Relaxed structures: Pm-3m KMgF3(100) on Ibam SiS2(010)

2 cells of KMgF3(100) on 1 of SiS2(010), with [01-1] along [001]; the film is strained by −0.1% and −1.1% in the plane and +0.5% along its normal. The learned potential PET-MAD placed the film on the substrate, for up to three pairs of terminations. DFT then relaxed up to 6 Å on each side of the interface, with the rest of the substrate held and the rest of the film rigid, and the same atoms of each slab alone.

The interface (30 F, 10 K, 10 Mg, 16 S and 8 Si atoms), relaxed in r2SCAN+rVV10:
74
Lattice="5.5245 0 0 0 5.5796 0 0 0 50.4" pbc="T T F"
S 2.76 1.646 6.543
S 5.522 3.941 6.547
Si 1.379 2.792 7.697
Si 4.141 2.793 7.697
S 5.522 1.631 8.833
S 2.759 3.947 8.839
S 2.762 1.167 11.407
S 0 4.412 11.407
Si 1.381 0 12.536
Si 4.143 0 12.536
S 0 1.167 13.664
S 2.762 4.412 13.664
S 2.762 1.623 16.154
S 0 3.957 16.154
Si 1.381 2.79 17.282
Si 4.143 2.79 17.282
S 0 1.623 18.411
S 2.762 3.957 18.411
S 2.802 1.166 20.912
S 0.04 4.422 20.918
Si 1.421 0.007 22.046
Si 4.183 0.007 22.047
S 0.04 1.224 23.126
S 2.803 4.375 23.133
F 1.434 0.059 25.944
F 4.195 0.059 25.945
F 1.433 2.848 25.865
F 4.196 2.848 25.864
Mg 0.052 1.453 26
Mg 2.814 4.244 26
K 2.815 1.453 27.893
K 0.054 4.245 27.893
F 2.816 4.218 27.95
F 0.053 1.48 27.95
F 1.436 0.061 29.924
F 4.198 0.059 29.924
Mg 0.054 1.457 29.939
F 4.197 2.849 29.939
F 1.434 2.851 29.939
Mg 2.817 4.243 29.939
F 0.055 1.455 31.927
K 2.817 1.455 31.927
K 0.055 4.245 31.927
F 2.817 4.245 31.927
F 1.436 0.06 33.913
F 4.198 0.06 33.913
Mg 0.055 1.455 33.913
F 1.436 2.85 33.913
F 4.198 2.85 33.913
Mg 2.817 4.245 33.913
F 0.055 1.455 35.899
K 2.817 1.455 35.899
K 0.055 4.245 35.899
F 2.817 4.245 35.899
F 1.436 0.06 37.885
F 4.198 0.06 37.885
Mg 0.055 1.455 37.885
F 1.436 2.85 37.885
F 4.198 2.85 37.885
Mg 2.817 4.245 37.885
F 0.053 1.456 39.877
K 2.814 1.454 39.867
K 0.052 4.244 39.867
F 2.815 4.246 39.877
F 1.435 0.062 41.861
F 4.197 0.06 41.86
Mg 0.053 1.456 41.876
F 1.435 2.85 41.86
F 4.197 2.851 41.861
Mg 2.815 4.246 41.876
K 2.817 1.458 43.794
K 0.055 4.247 43.794
F 0.052 1.457 43.862
F 2.814 4.247 43.862

The strained slab of Pm-3m KMgF3(100) alone (30 F, 10 K and 10 Mg atoms), relaxed in r2SCAN+rVV10:
50
Lattice="5.5245 0 0 0 5.5796 0 0 0 32" pbc="T T F"
F 1.442 0.063 7.019
F 4.204 0.065 7.018
F 1.442 2.854 7.018
F 4.204 2.853 7.015
Mg 0.061 1.46 7.132
Mg 2.824 4.248 7.132
K 2.824 1.457 9.016
K 0.063 4.253 9.018
F 0.059 1.46 9.076
F 2.825 4.247 9.076
F 1.445 0.065 11.053
F 4.207 0.061 11.055
Mg 0.062 1.459 11.064
F 4.201 2.849 11.056
F 1.439 2.857 11.056
Mg 2.825 4.248 11.064
F 0.061 1.458 13.05
K 2.823 1.458 13.05
K 0.061 4.248 13.05
F 2.823 4.248 13.05
F 1.442 0.064 15.036
F 4.204 0.064 15.036
Mg 0.061 1.458 15.036
F 1.442 2.853 15.036
F 4.204 2.853 15.036
Mg 2.823 4.248 15.036
F 0.061 1.458 17.021
K 2.823 1.458 17.021
K 0.061 4.248 17.021
F 2.823 4.248 17.021
F 1.442 0.064 19.007
F 4.204 0.064 19.007
Mg 0.061 1.458 19.007
F 1.442 2.853 19.007
F 4.204 2.853 19.007
Mg 2.823 4.248 19.007
F 0.059 1.46 20.999
K 2.82 1.457 20.99
K 0.058 4.247 20.99
F 2.821 4.25 20.999
F 1.441 0.065 22.984
F 4.204 0.064 22.983
Mg 0.059 1.459 22.999
F 1.441 2.854 22.983
F 4.203 2.855 22.984
Mg 2.821 4.249 22.999
K 2.823 1.461 24.916
K 0.061 4.251 24.916
F 0.058 1.46 24.985
F 2.82 4.25 24.985

The interface (30 F, 10 K, 10 Mg, 16 S and 8 Si atoms), relaxed in r2SCAN+rVV10:
74
Lattice="5.5245 0 0 0 5.5796 0 0 0 51.2" pbc="T T F"
S 2.76 1.646 6.795
S 5.522 3.941 6.798
Si 1.379 2.792 7.948
Si 4.141 2.793 7.948
S 5.522 1.631 9.085
S 2.759 3.947 9.09
S 2.762 1.167 11.659
S 0 4.412 11.659
Si 1.381 0 12.787
Si 4.143 0 12.787
S 0 1.167 13.915
S 2.762 4.412 13.915
S 2.762 1.623 16.405
S 0 3.957 16.405
Si 1.381 2.79 17.534
Si 4.143 2.79 17.534
S 0 1.623 18.662
S 2.762 3.957 18.662
S 2.773 1.159 21.2
S 0.024 4.402 21.183
Si 1.397 5.563 22.335
Si 4.16 5.561 22.313
S 0.009 1.124 23.48
S 2.786 4.401 23.459
F 4.18 2.576 26.413
F 1.417 5.362 26.426
K 1.423 2.576 26.492
K 4.186 5.367 26.502
F 0.04 1.181 28.424
F 2.802 1.179 28.423
Mg 4.183 2.574 28.397
F 0.039 3.967 28.424
F 2.801 3.967 28.425
Mg 1.42 5.363 28.4
K 1.421 2.573 30.414
F 4.183 2.572 30.404
F 1.421 5.363 30.405
K 4.183 5.362 30.414
F 0.04 1.177 32.398
F 2.802 1.177 32.398
Mg 4.183 2.572 32.398
F 0.04 3.967 32.398
F 2.802 3.967 32.398
Mg 1.421 5.362 32.398
K 1.421 2.572 34.383
F 4.183 2.572 34.383
F 1.421 5.362 34.383
K 4.183 5.362 34.383
F 0.04 1.177 36.369
F 2.802 1.177 36.369
Mg 4.183 2.572 36.369
F 0.04 3.967 36.369
F 2.802 3.967 36.369
Mg 1.421 5.362 36.369
K 1.421 2.572 38.355
F 4.183 2.572 38.355
F 1.421 5.362 38.355
K 4.183 5.362 38.355
F 2.801 1.178 40.349
Mg 4.185 2.573 40.341
F 0.039 3.968 40.349
Mg 1.423 5.362 40.341
F 0.039 1.176 40.351
F 2.801 3.966 40.351
F 4.182 2.573 42.328
F 1.42 5.363 42.328
K 1.42 2.573 42.385
K 4.182 5.363 42.385
Mg 4.181 2.573 44.272
Mg 1.419 5.363 44.272
F 0.036 1.177 44.387
F 2.799 1.179 44.386
F 0.036 3.968 44.386
F 2.799 3.967 44.387

The strained slab of Pm-3m KMgF3(100) alone (30 F, 10 K and 10 Mg atoms), relaxed in r2SCAN+rVV10:
50
Lattice="5.5245 0 0 0 5.5796 0 0 0 32" pbc="T T F"
F 4.185 2.566 7.017
F 1.423 5.355 7.017
K 1.425 2.567 7.086
K 4.188 5.355 7.085
F 0.039 1.168 9.018
F 2.801 1.174 9.018
Mg 4.186 2.566 8.996
F 0.045 3.958 9.018
F 2.807 3.963 9.018
Mg 1.423 5.356 8.996
K 1.424 2.565 11.011
F 4.186 2.565 11
F 1.423 5.355 11
K 4.187 5.355 11.01
F 0.043 1.17 12.994
F 2.805 1.17 12.994
Mg 4.186 2.565 12.994
F 0.043 3.96 12.994
F 2.805 3.96 12.994
Mg 1.424 5.355 12.994
K 1.424 2.565 14.98
F 4.186 2.565 14.98
F 1.424 5.355 14.98
K 4.186 5.355 14.98
F 0.043 1.17 16.965
F 2.805 1.17 16.965
Mg 4.186 2.565 16.965
F 0.043 3.96 16.965
F 2.805 3.96 16.965
Mg 1.424 5.355 16.965
K 1.424 2.565 18.951
F 4.186 2.565 18.951
F 1.424 5.355 18.951
K 4.186 5.355 18.951
F 0.042 1.168 20.947
F 2.804 1.17 20.946
Mg 4.188 2.565 20.937
F 0.042 3.96 20.946
F 2.804 3.958 20.947
Mg 1.426 5.355 20.937
F 4.185 2.565 22.925
F 1.423 5.355 22.925
K 1.423 2.566 22.982
K 4.185 5.356 22.982
Mg 4.184 2.565 24.868
Mg 1.422 5.355 24.868
F 0.039 1.17 24.984
F 2.802 1.171 24.982
F 0.039 3.961 24.982
F 2.802 3.96 24.984
